Relaxed surfaces of HgPb7Cs8Br24 (P-1)

Miller indices refer to the conventional cell with roughly a = 11.5 Å, b = 11.7 Å, c = 11.5 Å, alpha = 90.0°, beta = 93.5°, gamma = 90.0°. A slab's termination, or an adsorbate's site, needn't be the most stable one. Unless it was free, the lattice is the bulk crystal's, which may come from another functional.

A (10-1) slab (48 Br, 16 Cs, 2 Hg and 14 Pb atoms), relaxed in r2SCAN+rVV10 with the first 36 atoms held:
80
Lattice="11.6441 0 0 0.0225 15.9495 0 0 0 32.3354" pbc="T T F"
Br 5.344 5.515 12.531
Br 0.518 5.569 12.484
Br 5.511 13.488 12.548
Br 0.297 13.694 12.486
Cs 8.775 11.918 13.594
Cs 8.815 3.733 13.71
Br 2.919 8.64 14.03
Br 8.845 15.613 14.068
Hg 0 0 14.163
Pb 5.822 0 14.163
Pb 0.011 7.975 14.163
Pb 5.833 7.975 14.163
Br 2.822 0.336 14.257
Br 8.747 7.31 14.295
Cs 2.852 12.216 14.616
Cs 2.892 4.032 14.731
Br 11.37 2.256 15.84
Br 6.155 2.462 15.778
Br 6.323 10.434 15.794
Br 11.148 10.38 15.842
Br 0.265 14.348 16.494
Br 0.49 6.382 16.64
Br 5.316 6.442 16.688
Br 5.498 14.427 16.688
Cs 8.74 0.146 17.692
Cs 8.78 8.155 17.871
Br 2.894 11.401 18.147
Br 8.716 4.527 18.196
Pb 5.799 3.981 18.315
Pb 11.621 3.981 18.315
Pb 5.81 11.956 18.315
Pb 11.632 11.956 18.315
Br 2.882 3.435 18.433
Br 8.727 12.511 18.482
Cs 2.84 15.756 18.759
Cs 2.858 7.816 18.937
Br 0.17 6.657 8.644
Br 0.181 14.835 8.624
Br 5.725 6.786 8.677
Br 5.705 14.795 8.718
Br 2.936 3.54 9.699
Pb 5.78 12.298 9.94
Pb 0.066 12.386 9.942
Pb 0.124 4.23 9.978
Pb 5.753 4.303 9.96
Br 8.746 12.399 10.064
Br 8.76 4.142 10.16
Cs 8.775 0.075 10.253
Cs 8.789 7.791 10.287
Br 2.912 11.747 10.299
Cs 2.925 8.038 10.521
Cs 2.924 15.893 10.66
Br 5.985 1.734 11.815
Br 6.188 9.686 11.79
Br 11.344 9.745 11.817
Br 11.524 1.688 12.016
Br 11.45 9.533 19.895
Br 6.19 1.454 19.996
Br 11.208 1.51 20.023
Br 5.938 9.456 20.1
Br 5.544 5.59 20.708
Br 5.359 13.568 20.713
Br 0.366 13.57 20.768
Br 0.218 5.733 20.882
Cs 8.66 3.871 21.855
Br 8.773 7.608 22.035
Cs 8.84 11.647 21.998
Cs 2.858 11.376 22.106
Br 2.868 0.488 22.267
Hg 11.59 7.962 22.288
Br 8.729 15.414 22.374
Pb 5.849 0.19 22.539
Pb 11.557 0.254 22.583
Cs 2.932 4.031 22.635
Br 2.916 7.809 22.577
Pb 5.918 8.1 22.624
Br 6.032 2.643 23.886
Br 11.387 2.73 23.854
Br 11.528 9.877 23.943
Br 5.954 10.597 23.878

A (10-1) slab (48 Br, 16 Cs, 2 Hg and 14 Pb atoms), relaxed in r2SCAN+rVV10 with the first 37 atoms held:
80
Lattice="11.6441 0 0 0.0225 15.9495 0 0 0 32.9892" pbc="T T F"
Br 11.355 9.563 12.486
Br 0.228 5.706 13.139
Br 0.472 13.531 13.138
Br 5.443 5.5 13.202
Br 5.297 13.477 13.185
Cs 8.706 3.931 14.248
Cs 8.768 11.695 14.364
Br 2.851 0.652 14.684
Br 8.776 7.626 14.722
Pb 5.776 7.962 14.817
Hg 11.598 7.962 14.817
Pb 5.787 15.937 14.817
Pb 11.609 15.937 14.817
Br 2.775 8.298 14.911
Br 8.701 15.272 14.949
Cs 2.783 4.229 15.269
Cs 2.845 11.994 15.385
Br 6.254 2.447 16.448
Br 6.109 10.424 16.431
Br 11.08 2.393 16.495
Br 11.323 10.218 16.494
Br 0.196 6.361 17.148
Br 5.43 6.44 17.342
Br 0.444 14.344 17.294
Br 5.27 14.404 17.342
Cs 8.694 8.108 18.346
Cs 8.711 0.168 18.524
Br 2.825 3.413 18.801
Br 8.67 12.489 18.85
Pb 5.741 3.968 18.968
Pb 11.563 3.968 18.968
Pb 5.753 11.943 18.968
Pb 11.575 11.943 18.968
Br 8.658 4.523 19.136
Br 2.835 11.397 19.087
Cs 2.771 7.769 19.412
Cs 2.811 15.778 19.591
Br 0.087 2.132 8.53
Br 0.096 6.594 9.063
Br 0.235 14.373 9.065
Br 5.57 14.803 9.346
Br 5.598 6.672 9.372
Cs 8.887 0.267 10.129
Pb 11.616 4.132 10.398
Br 8.621 4.146 10.638
Pb 5.653 4.2 10.611
Pb 0.042 12.136 10.625
Pb 5.745 12.345 10.6
Br 2.893 11.504 10.689
Cs 8.759 7.735 10.845
Br 8.702 12.602 10.943
Cs 2.629 0.168 10.99
Br 2.813 3.821 11.142
Cs 2.747 7.808 11.238
Br 6.219 1.608 12.469
Br 6.056 9.63 12.487
Br 11.17 1.704 12.561
Br 6.19 9.454 20.764
Br 11.129 9.455 20.761
Br 5.979 1.49 20.943
Br 11.33 1.692 20.919
Br 5.445 5.64 21.416
Br 0.095 13.574 21.434
Br 5.557 13.683 21.445
Br 0.204 5.606 21.492
Cs 2.884 3.556 22.591
Cs 8.563 3.947 22.644
Cs 8.631 11.81 22.554
Br 2.833 8.318 22.977
Cs 2.865 11.885 23.032
Hg 11.564 15.822 22.993
Pb 5.797 8.224 23.295
Pb 11.519 8.25 23.303
Pb 5.882 0.144 23.403
Br 8.658 7.534 23.458
Br 2.574 15.941 23.474
Br 8.961 15.859 23.631
Br 11.417 10.758 24.549
Br 5.763 2.633 24.648
Br 5.903 10.716 24.583

A (01-1) slab (48 Br, 16 Cs, 2 Hg and 14 Pb atoms), relaxed in r2SCAN+rVV10 with the first 33 atoms held:
80
Lattice="11.522 0 0 0.5346 16.3929 0 0 0 32.3062" pbc="T T F"
Br 6.542 13.958 12.487
Br 2.789 0.139 13.646
Cs 3.432 12.697 13.856
Br 8.915 9.006 14.047
Cs 9.597 12.544 13.951
Hg 0 0 14.157
Pb 5.761 0 14.157
Pb 0.267 8.196 14.157
Pb 6.028 8.196 14.157
Br 3.142 7.387 14.267
Cs 2.46 3.849 14.364
Cs 8.624 3.696 14.459
Br 9.268 16.254 14.668
Br 5.515 2.435 15.828
Br 11.012 5.945 15.945
Br 5.489 10.548 15.927
Br 0.888 14.24 15.951
Br 0.182 1.795 16.355
Br 0.749 10.056 16.423
Br 5.608 14.743 16.531
Br 6.56 6.507 16.569
Br 8.95 12.393 17.486
Br 2.912 4.844 18.004
Cs 9.189 8.564 17.952
Pb 5.796 4.151 18.24
Pb 11.557 4.151 18.24
Cs 3.499 8.415 18.16
Pb 6.063 12.347 18.24
Pb 11.824 12.347 18.24
Cs 8.627 16.28 18.32
Br 8.679 3.458 18.475
Cs 2.937 16.13 18.528
Br 3.176 12.302 18.993
Br 0.33 1.374 8.55
Br 5.776 6.813 8.605
Br 6.66 14.993 8.635
Br 0.42 9.468 8.655
Br 8.816 4.023 9.369
Pb 0.471 11.925 9.907
Pb 0.154 3.774 9.98
Pb 5.971 4.368 9.951
Pb 6.221 12.58 9.989
Br 3.368 13.011 10.12
Cs 3.269 0.232 10.154
Cs 8.908 0.155 10.3
Cs 8.704 8.144 10.34
Br 9.154 11.815 10.431
Cs 2.99 7.819 10.6
Br 3.057 4.03 10.748
Br 5.6 9.998 11.833
Br 6.225 1.82 11.896
Br 11.395 6.317 11.935
Br 11.922 14.66 12.066
Br 6.51 5.777 12.348
Br 11.189 2.324 12.383
Br 0.943 10.604 12.363
Br 5.039 1.72 19.894
Br 11.382 6.537 19.888
Br 6.489 9.938 20.021
Br 11.411 14.707 20.11
Br 6.055 6.078 20.472
Br 6.44 14.258 20.468
Br 0.47 2.418 20.618
Br 11.419 10.434 20.676
Cs 2.94 4.777 21.771
Br 3.015 8.581 21.79
Br 8.452 0.854 21.889
Cs 8.949 4.549 22.075
Hg 11.687 8.214 22.145
Cs 8.743 12.22 22.262
Br 3.191 15.799 22.253
Pb 5.635 0.575 22.401
Pb 5.972 8.582 22.474
Cs 2.769 12.22 22.53
Pb 11.871 16.246 22.484
Br 8.875 8.411 22.742
Br 5.613 3.117 23.543
Br 0.41 6.37 23.888
Br 5.815 11.003 23.873
Br 11.42 13.908 23.973

A (110) slab (48 Br, 16 Cs, 2 Hg and 14 Pb atoms), relaxed in r2SCAN+rVV10 with the first 35 atoms held:
80
Lattice="11.5043 0 0 0.5126 16.422 0 0 0 32.4117" pbc="T T F"
Br 6.726 2.275 12.531
Br 5.767 10.513 12.505
Br 9.197 8.258 13.689
Cs 9.31 4.416 13.845
Cs 3.655 4.283 13.965
Br 3.084 0.717 14.097
Hg 0.466 8.118 14.206
Pb 6.218 8.118 14.206
Pb 0.722 16.329 14.206
Pb 6.474 16.329 14.206
Br 9.352 15.519 14.316
Cs 8.781 11.954 14.448
Cs 3.126 11.82 14.568
Br 3.239 7.978 14.724
Br 6.669 5.724 15.908
Br 5.71 13.961 15.882
Br 11.22 2.188 16.05
Br 11.681 10.256 16.059
Br 11.397 6.352 16.353
Br 1.26 14.51 16.498
Br 6.522 9.855 16.582
Br 6.338 1.583 16.656
Br 3.106 4.109 17.531
Cs 3.172 0.309 18.017
Br 9.125 12.978 18.06
Cs 9.236 0.097 18.247
Pb 0.233 4.059 18.288
Pb 5.985 4.059 18.288
Cs 2.734 8.021 18.329
Pb 0.489 12.27 18.288
Pb 6.241 12.27 18.288
Br 3.357 11.562 18.516
Cs 8.798 7.809 18.559
Br 8.864 4.01 19.045
Br 5.632 6.535 19.92
Br 0.853 6.668 8.501
Br 11.953 14.743 8.617
Br 6.108 1.02 8.802
Br 6.528 9.416 8.752
Br 3.451 11.992 9.449
Pb 6.203 3.523 10.023
Pb 0.457 4.31 9.965
Pb 0.629 12.378 10.043
Br 9.105 4.642 10.09
Pb 6.332 11.885 10.051
Cs 9.546 8.233 10.188
Cs 3.515 8.187 10.402
Cs 3.376 16.21 10.377
Br 3.355 3.428 10.471
Cs 9.238 15.887 10.676
Br 9.225 12.045 10.831
Br 11.326 1.706 11.882
Br 6.071 6.218 11.948
Br 6.095 14.449 11.946
Br 0.876 9.854 12.168
Br 0.786 5.84 12.344
Br 1.12 13.88 12.384
Br 0.597 1.717 19.999
Br 11.284 9.894 20.055
Br 5.946 14.701 20.074
Br 0.671 5.929 20.548
Br 5.482 2.242 20.585
Br 6.671 10.44 20.595
Br 0.749 14.268 20.675
Br 9.209 16.302 21.847
Cs 9.203 12.593 21.903
Br 3.149 8.794 21.953
Hg 0.023 0.029 22.217
Cs 3.548 12.389 22.188
Br 8.901 7.297 22.258
Cs 2.712 3.564 22.385
Pb 6.061 7.801 22.422
Cs 8.488 3.628 22.503
Pb 0.352 8.556 22.495
Pb 6.238 16.082 22.523
Br 3.341 16.147 22.805
Br 5.547 5.367 23.741
Br 0.359 11.049 23.753
Br 6.457 13.664 23.896
Br 11.327 1.832 24.028

A (1-10) slab (48 Br, 16 Cs, 2 Hg and 14 Pb atoms), relaxed in r2SCAN+rVV10 with the first 37 atoms held:
80
Lattice="11.5043 0 0 -0.4189 16.3268 0 0 0 32.5294" pbc="T T F"
Br 6.203 1.674 12.448
Br 4.779 9.812 12.422
Br 8.194 11.978 13.43
Cs 8.425 15.924 13.732
Cs 2.77 16.042 13.867
Br 2.64 3.279 14.082
Pb 5.519 4.035 14.14
Pb 11.271 4.035 14.14
Pb 5.31 12.198 14.14
Pb 11.062 12.198 14.14
Br 8.398 4.791 14.198
Cs 7.849 8.355 14.413
Cs 2.194 8.473 14.548
Br 2.426 12.419 14.851
Br 4.836 6.396 15.832
Br 5.841 14.585 15.859
Br 10.754 1.776 15.986
Br 10.749 9.947 16.129
Br 10.291 13.962 16.4
Br 0.107 5.944 16.454
Br 5.591 10.465 16.536
Br 5.872 2.375 16.597
Br 2.199 16.134 17.434
Cs 2.706 3.722 17.887
Cs 8.77 3.949 18.101
Br 8.266 7.554 18.1
Pb 5.286 8.07 18.245
Hg 11.038 8.07 18.245
Pb 5.077 16.234 18.245
Pb 10.829 16.234 18.245
Br 2.307 8.586 18.391
Cs 1.802 12.191 18.39
Cs 7.866 12.418 18.604
Br 8.374 0.007 19.057
Br 4.701 13.765 19.893
Br 4.982 5.675 19.955
Br 10.465 10.196 20.036
Br -0.048 14.494 8.375
Br 11.009 5.49 8.524
Br 5.659 2.922 8.674
Br 5.638 11.039 8.757
Br 2.619 8.072 9.272
Pb 5.707 0.435 9.919
Pb 11.274 7.898 9.91
Pb 5.466 8.515 9.988
Cs 8.722 12.421 9.984
Br 8.221 16.069 9.96
Hg 11.039 16.303 10.137
Cs 2.526 4.215 10.183
Cs 2.579 12.448 10.181
Br 2.802 0.545 10.369
Cs 8.286 4.413 10.529
Br 8.367 8.33 10.753
Br 11.049 2.164 11.605
Br 5.222 5.918 11.88
Br 0.18 10.412 11.864
Br 5.216 14.127 11.878
Br 0.227 6.401 12.294
Br -0.099 14.452 12.327
Br 0.186 2.336 20.092
Br 11.293 6.236 20.268
Br 11.124 14.246 20.417
Br 4.884 1.706 20.524
Br 5.659 9.843 20.586
Br 8.198 3.864 21.682
Cs 8.295 7.685 21.775
Cs 2.53 7.912 22.044
Br 2.193 11.537 22.016
Cs 2.274 0.045 22.238
Br 7.959 12.872 22.275
Pb 11.09 3.825 22.436
Pb 5.291 4.264 22.417
Pb 5.107 12.42 22.396
Cs 7.867 0.174 22.494
Pb 10.868 11.609 22.457
Br 2.441 4.134 23.037
Br 5.524 6.692 23.77
Br 10.909 9.154 23.779
Br 4.615 14.791 23.838
Br 10.893 1.466 23.902

A (011) slab (48 Br, 16 Cs, 2 Hg and 14 Pb atoms), relaxed in r2SCAN+rVV10 with the first 35 atoms held:
80
Lattice="11.522 0 0 -0.3955 16.3309 0 0 0 32.426" pbc="T T F"
Br 6.077 6.569 12.433
Br 2.912 3.909 13.422
Cs 2.967 7.922 13.712
Cs 9.132 8.015 13.866
Pb 0.035 4.136 14.118
Pb 5.796 4.136 14.118
Br 8.485 11.548 14.063
Pb -0.163 12.301 14.118
Pb 5.598 12.301 14.118
Br 2.711 13.054 14.173
Cs 2.46 0.256 14.369
Cs 8.624 0.349 14.524
Br 8.679 4.362 14.814
Br 5.515 1.702 15.803
Br 0.579 6.407 15.941
Br 5.024 9.965 15.887
Br 10.773 14.565 16.04
Br 0.182 2.22 16.449
Br 0.284 10.455 16.386
Br 5.031 5.776 16.495
Br 6.053 13.978 16.535
Br 8.449 8.066 17.405
Cs 8.724 11.965 17.897
Cs 3.034 12.17 18.049
Br 2.393 15.822 18.07
Hg 0 0 18.216
Pb 5.761 0 18.216
Pb -0.198 8.165 18.216
Pb 5.563 8.165 18.216
Br 8.733 0.509 18.361
Cs 8.093 4.161 18.382
Cs 2.402 4.366 18.534
Br 2.677 8.265 19.026
Br 5.074 2.352 19.896
Br 6.095 10.555 19.936
Br 6.146 5.539 8.448
Br 0.433 2.701 8.49
Br 0.171 10.196 8.494
Br 5.43 13.558 8.669
Br 8.817 0.228 9.164
Pb 0.144 0.293 9.883
Pb 5.834 7.905 9.905
Cs 3.43 3.825 9.952
Cs 8.945 4.025 9.999
Br 2.884 7.485 10.018
Pb 5.631 16.031 9.967
Hg 0.154 8.281 10.164
Br 8.751 8.321 10.204
Cs 8.356 12.01 10.309
Cs 2.492 12.417 10.44
Br 3.07 0.009 10.719
Br -0.087 6.07 11.687
Br 5.23 10.472 11.799
Br 10.945 14.069 11.782
Br 6.393 2.323 11.858
Br 11.088 1.746 12.282
Br 6.344 14.633 12.309
Br 0.403 9.999 12.443
Br 10.907 13.964 19.978
Br 10.898 5.774 20.11
Br 0.306 1.657 20.342
Br 5.889 6.219 20.436
Br 5.57 14.406 20.441
Br 10.777 9.991 20.451
Br 2.545 12.003 21.678
Cs 2.53 15.922 21.716
Br 8.417 3.359 21.937
Cs 8.385 16.07 22.006
Br 2.635 4.667 22.223
Cs 8.237 8.227 22.174
Pb 5.573 3.618 22.4
Pb 11.299 4.192 22.44
Pb 5.434 11.889 22.378
Pb 11.162 12.535 22.402
Cs 2.096 8.284 22.467
Br 8.315 12.247 22.969
Br 5.562 1.107 23.606
Br 5.233 9.428 23.716
Br -0.171 14.94 23.812
Br 10.844 6.464 23.982

A (101) slab (48 Br, 16 Cs, 2 Hg and 14 Pb atoms), relaxed in r2SCAN+rVV10 with the first 32 atoms held:
80
Lattice="11.6441 0 0 -0.1151 16.6075 0 0 0 31.6691" pbc="T T F"
Br 8.716 4.027 13.229
Br 8.658 12.616 13.22
Cs 2.783 8.75 13.52
Cs 2.892 0.562 13.73
Pb -0.023 4.146 13.775
Pb 5.799 4.146 13.775
Cs 8.706 7.729 13.82
Pb -0.081 12.45 13.775
Pb 5.741 12.45 13.775
Cs 8.7 16.149 14.03
Br 2.882 4.265 14.321
Br 2.825 12.283 14.33
Br 6.155 1.611 15.298
Br 6.254 9.932 15.301
Br 11.08 9.979 15.354
Br 11.37 1.674 15.504
Br 6.282 5.776 16.233
Br 11.108 5.824 16.173
Br 6.053 14.08 16.244
Br 11.287 14.274 16.165
Br 2.851 8.17 17.098
Br 2.822 0.094 17.426
Cs 8.74 3.529 17.612
Cs 8.711 12.011 17.576
Hg 0 0 17.763
Pb 5.822 0 17.763
Pb -0.058 8.304 17.763
Pb 5.765 8.304 17.763
Cs 2.818 4.596 17.949
Cs 2.789 13.078 17.914
Br 8.707 16.514 18.099
Br 8.678 8.438 18.428
Br 11.547 6.377 8.197
Br 5.829 5.63 8.323
Br 5.885 13.934 8.447
Br 11.343 13.831 8.479
Pb 5.772 8.093 9.646
Br 2.777 16.475 9.584
Br 2.854 8.515 9.701
Cs 8.562 11.983 9.714
Pb 11.486 16.337 9.721
Cs 8.862 4.314 9.757
Pb 5.736 16.409 9.773
Hg -0.022 8.239 9.928
Cs 2.799 4.837 10.127
Cs 2.829 12.829 10.059
Br 8.718 8.269 10.202
Br 8.731 0.287 10.435
Br 0.061 10.556 11.209
Br 0.35 2.509 11.339
Br 5.327 2.533 11.382
Br 5.489 10.77 11.404
Br 5.51 6.754 12.147
Br 0.229 15.05 12.24
Br 0.205 6.633 12.272
Br 5.4 15.098 12.277
Br 5.404 10.949 19.288
Br 0.245 10.951 19.296
Br 0.205 2.473 19.353
Br 5.544 2.585 19.375
Br 0.112 15.027 19.935
Br 0.234 6.558 20.128
Br 5.446 6.581 20.139
Br 5.457 14.93 20.148
Br 8.689 3.977 21.243
Br 8.635 12.627 21.153
Cs 2.887 0.415 21.319
Cs 2.829 8.807 21.314
Cs 8.596 16.486 21.607
Cs 8.66 7.772 21.825
Pb 5.764 12.194 21.816
Pb 11.516 12.253 21.789
Pb 11.6 3.778 21.855
Pb 5.786 3.862 21.904
Br 2.866 4.085 21.851
Br 2.809 12.528 21.868
Br 5.882 9.691 23.071
Br 11.398 9.798 23.067
Br 11.565 1.341 23.21
Br 5.852 1.394 23.193

A (010) slab (24 Br, 8 Cs, 1 Hg and 7 Pb atoms), relaxed in r2SCAN+rVV10 with the first 20 atoms held:
40
Lattice="11.5043 0 0 0.4658 11.5126 0 0 0 25.6059" pbc="T T F"
Br 3.106 6.328 10.598
Br 6.669 8.618 10.598
Br 8.731 0.466 10.83
Br 0.573 2.768 10.836
Hg 0 0 11.096
Pb 5.752 0 11.096
Pb 0.233 5.756 11.096
Pb 5.985 5.756 11.096
Br 11.397 8.745 11.357
Br 3.239 11.047 11.362
Br 5.302 2.895 11.595
Br 8.864 5.185 11.595
Br 11.215 0.194 13.918
Cs 8.798 8.209 13.946
Cs 2.734 8.521 13.934
Cs 2.66 2.354 13.976
Cs 8.315 2.533 13.986
Br 0.75 5.489 14.001
Br 5.632 6.345 14.003
Br 6.522 11.053 14.003
Br 5.592 0.27 8.165
Br 6.182 5.332 8.197
Br 11.385 5.917 8.179
Br 0.681 11.383 8.33
Cs 3.536 9.05 8.441
Cs 9.399 9.034 8.439
Cs 3.28 3.088 8.584
Cs 9.05 3.135 8.568
Br 5.41 2.905 16.147
Br 8.89 5.29 16.128
Br 11.371 8.617 16.307
Br 3.337 11.017 16.332
Pb 0.249 5.677 16.81
Pb 5.919 5.773 16.773
Pb 6.233 11.417 16.831
Pb 11.902 11.477 16.796
Br 0.767 2.803 17
Br 8.627 0.695 17.055
Br 3.121 6.503 17.068
Br 6.891 8.61 17.108

A (100) slab (24 Br, 8 Cs, 1 Hg and 7 Pb atoms), relaxed in r2SCAN+rVV10 with the first 20 atoms held:
40
Lattice="11.5043 0 0 0.0468 11.644 0 0 0 26.1023" pbc="T T F"
Br 8.66 6.167 10.851
Br 5.495 8.74 11.034
Br 8.778 11.381 11.043
Br 11.215 2.823 11.333
Hg 0 0 11.51
Pb 5.752 0 11.51
Pb 0.023 5.822 11.51
Pb 5.776 5.822 11.51
Br 0.336 8.821 11.688
Br 2.773 0.263 11.978
Br 6.057 2.904 11.986
Br 2.891 5.477 12.17
Cs 8.891 8.751 13.848
Cs 3.236 8.74 14.027
Br 10.931 0.245 14.28
Br 10.757 5.479 14.357
Br 6.307 6.303 14.412
Br 6.25 11.129 14.402
Cs 2.268 2.82 14.518
Cs 8.332 2.83 14.831
Br 5.427 0.409 8.638
Br 0.492 6.069 8.611
Br 5.378 5.369 8.66
Cs 9.433 8.826 8.73
Br 0.394 11.555 8.767
Cs 2.817 8.869 8.9
Cs 8.254 2.891 9.134
Cs 2.811 2.913 9.378
Br 2.723 5.927 16.262
Br 11.426 8.674 16.325
Br 2.808 11.433 16.316
Br 5.262 2.865 16.511
Pb 5.591 5.795 17.122
Pb 11.362 5.802 17.122
Pb 11.454 11.509 17.091
Pb 5.647 11.576 17.162
Br 11.512 2.845 17.256
Br 8.518 0.137 17.439
Br 5.518 8.694 17.463
Br 8.477 5.443 17.59

A (001) slab (24 Br, 8 Cs, 1 Hg and 7 Pb atoms), relaxed in r2SCAN+rVV10 with the first 20 atoms held:
40
Lattice="11.522 0 0 0.0696 11.6439 0 0 0 26.0731" pbc="T T F"
Cs 9.189 8.767 11.284
Cs 3.499 8.806 11.537
Br 11.012 5.492 11.69
Br 6.56 6.33 11.74
Br 6.518 11.156 11.734
Br 11.169 0.277 11.795
Cs 2.46 2.889 12.032
Cs 8.624 2.847 12.207
Br 2.912 6.151 13.929
Br 5.515 2.907 14.067
Br 2.858 11.385 14.122
Br 11.409 8.823 14.276
Hg 0 0 14.583
Pb 5.761 0 14.583
Pb 0.035 5.822 14.583
Pb 5.796 5.822 14.583
Br 0.182 2.821 14.891
Br 8.733 0.259 15.045
Br 6.077 8.737 15.1
Br 8.679 5.493 15.237
Br 8.877 6.343 8.478
Br 5.602 8.756 8.65
Br 8.938 11.189 8.568
Pb 0.206 5.779 8.938
Pb 5.988 0.029 8.97
Br 11.276 2.88 9.027
Pb 6.012 5.82 9.003
Pb 0.286 11.642 8.972
Br 0.66 8.711 9.399
Br 3.09 0.283 9.708
Br 6.136 2.922 9.721
Br 3.094 5.591 9.771
Cs 2.861 8.725 16.726
Cs 2.92 2.815 16.995
Cs 9.171 8.775 17.01
Br 0.394 11.396 17.285
Cs 8.102 2.828 17.38
Br 5.456 0.322 17.491
Br 5.355 5.404 17.453
Br 0.451 6.117 17.458

A (1-11) slab (48 Br, 16 Cs, 2 Hg and 14 Pb atoms), relaxed in r2SCAN+rVV10 with the first 26 atoms held:
80
Lattice="16.3322 0 0 -7.9576 14.3418 0 0 0 29.2618" pbc="T T F"
Pb 0.148 4.715 12.654
Pb 8.314 4.715 12.654
Pb -3.831 11.886 12.654
Pb 4.335 11.886 12.654
Br -2.239 5.993 13.846
Br 5.856 6.018 13.753
Br 2.089 13.413 13.838
Br -6.074 13.328 14.072
Br -2.048 13.774 14.092
Br -0.445 2.2 14.232
Br 9.981 6.673 14.197
Br 3.505 9.513 14.239
Cs -0.072 9.016 14.325
Cs 8.709 10.036 14.442
Cs 12.271 1.863 14.469
Cs 4.428 2.714 14.488
Br 6.234 12.891 14.774
Br 1.809 5.692 14.915
Br -3.685 9.937 14.881
Br 8.34 2.818 14.967
Hg 0 0 15.945
Pb 8.166 0 15.945
Pb -3.979 7.171 15.945
Pb 4.187 7.171 15.945
Br 0.035 11.524 16.924
Br 6.565 8.65 16.976
Br -1.262 8.391 7.948
Br 4.952 4.979 8.192
Br 9.877 0.954 8.722
Br 8.201 12.327 8.725
Pb 4.484 2.565 9.358
Pb 12.199 2.163 9.509
Hg 0.344 9.391 9.531
Pb 8.367 9.696 9.479
Br 2.347 10.789 10.188
Br -1.452 3.777 10.392
Br 8.249 6.657 10.479
Br -3.914 13.869 10.506
Cs -3.566 7.025 10.717
Cs 4.359 7.196 10.833
Cs -0.165 13.642 10.955
Cs 0.462 0.507 11.083
Br 10.54 9.95 11.24
Br 13.103 0.14 11.269
Br 6.514 2.655 11.291
Br 2.704 3.534 11.346
Br 0.822 7.234 11.327
Br -1.641 10.369 11.425
Br 11.061 3.704 11.567
Br 6.491 10.058 11.578
Br 2.167 1.696 17.32
Br 12.039 4.372 17.331
Cs 3.934 11.561 17.429
Cs -3.903 12.515 17.442
Cs -0.308 4.482 17.548
Cs 8.465 5.351 17.457
Br 14.383 1.15 17.596
Br 6.141 1.13 17.742
Br 4.942 4.963 17.723
Br 10.372 0.45 17.819
Br 10.485 8.526 17.766
Br 8.82 12.408 17.757
Br -1.842 7.7 17.894
Br 2.284 8.274 17.896
Pb 7.991 9.667 19.271
Pb -0.034 9.912 19.313
Pb 12.115 2.392 19.388
Pb 3.926 2.545 19.383
Cs 0.136 0.902 20.445
Cs 11.849 6.63 20.448
Br -2.219 11.3 20.393
Br 9.787 3.524 20.545
Br 5.655 10.6 20.472
Br 1.891 4.174 20.558
Cs 4.308 7.215 20.556
Br 7.966 7.187 20.627
Br 1.928 11.491 20.584
Cs -0.155 14.321 20.614
Br 3.57 0.128 20.825
Br 14.154 3.875 20.78

A (11-1) slab (48 Br, 16 Cs, 2 Hg and 14 Pb atoms), relaxed in r2SCAN+rVV10 with the first 24 atoms held:
80
Lattice="15.9495 0 0 7.9455 14.3485 0 0 0 29.7552" pbc="T T F"
Hg 0 0 13.219
Pb 7.975 0 13.219
Pb 3.973 7.174 13.219
Pb 11.948 7.174 13.219
Br 13.515 12.961 14.293
Cs 7.804 9.938 14.417
Br 21.64 13.151 14.426
Cs 15.744 9.858 14.579
Br 14.419 6.49 14.728
Br 7.306 2.448 14.793
Br 6.433 6.63 14.827
Br 19.372 9.621 14.81
Br 15.609 2.246 14.929
Br 10.427 5.296 14.976
Br 11.388 9.455 15.043
Br 18.403 5.414 15.08
Cs 3.729 2.05 15.229
Br 9.547 13.199 15.262
Cs 11.914 2.024 15.353
Br 17.513 13.307 15.518
Pb 7.967 4.748 16.588
Pb 15.941 4.748 16.588
Pb 11.939 11.922 16.588
Pb 19.914 11.922 16.588
Br 7.745 7.191 8.249
Br 10.57 10.306 8.448
Br 19.014 14.137 8.444
Br 9.658 3.661 8.649
Br 18.734 10.138 8.565
Cs 11.322 6.858 8.678
Cs 4.201 6.937 8.773
Br 17.841 4.179 8.925
Pb 8.11 9.618 9.629
Pb 11.752 2.121 9.655
Pb 16.315 9.739 9.851
Pb 3.934 2.492 9.954
Br 6.315 0.808 10.942
Cs 20.345 12.326 11.17
Cs 11.824 12.116 11.334
Br 14.409 1.169 11.376
Br 13.615 8.932 11.436
Br 12.382 4.893 11.453
Br 17.411 7.716 11.486
Br 5.6 8.876 11.489
Br 4.771 4.595 11.632
Br 8.283 12.118 11.603
Br 9.467 8.109 11.65
Br 16.777 11.744 11.719
Cs 8.41 4.523 11.896
Br 2.414 1.318 11.962
Cs 15.964 4.374 12.011
Br 10.43 1.385 12.118
Br 6.367 10.467 17.661
Br 14.461 10.855 17.747
Cs 4.224 7.499 17.799
Br 13.388 4.04 18.049
Br 16.49 7.252 18.106
Br 4.655 0.202 18.2
Br 8.574 7.138 18.153
Cs 12.155 7.593 18.164
Br 9.562 2.999 18.324
Br 20.166 14.283 18.331
Br 5.447 4.146 18.356
Br 17.566 3.144 18.521
Cs 7.86 14.066 18.487
Br 10.3 10.973 18.771
Cs 16.222 14.031 18.761
Br 18.297 10.792 19.22
Hg 16.114 9.604 19.669
Pb 4.276 2.252 20.042
Pb 7.682 9.713 20.133
Pb 12.139 2.57 20.166
Cs 8.12 5.087 21.013
Cs 15.49 5.238 20.985
Br 5.708 7.828 21.024
Br 14.376 8.71 21.223
Br 6.718 1.771 21.329
Br 14.619 1.895 21.256
Br 11.825 5.184 21.317
Br 6.786 12.018 21.257
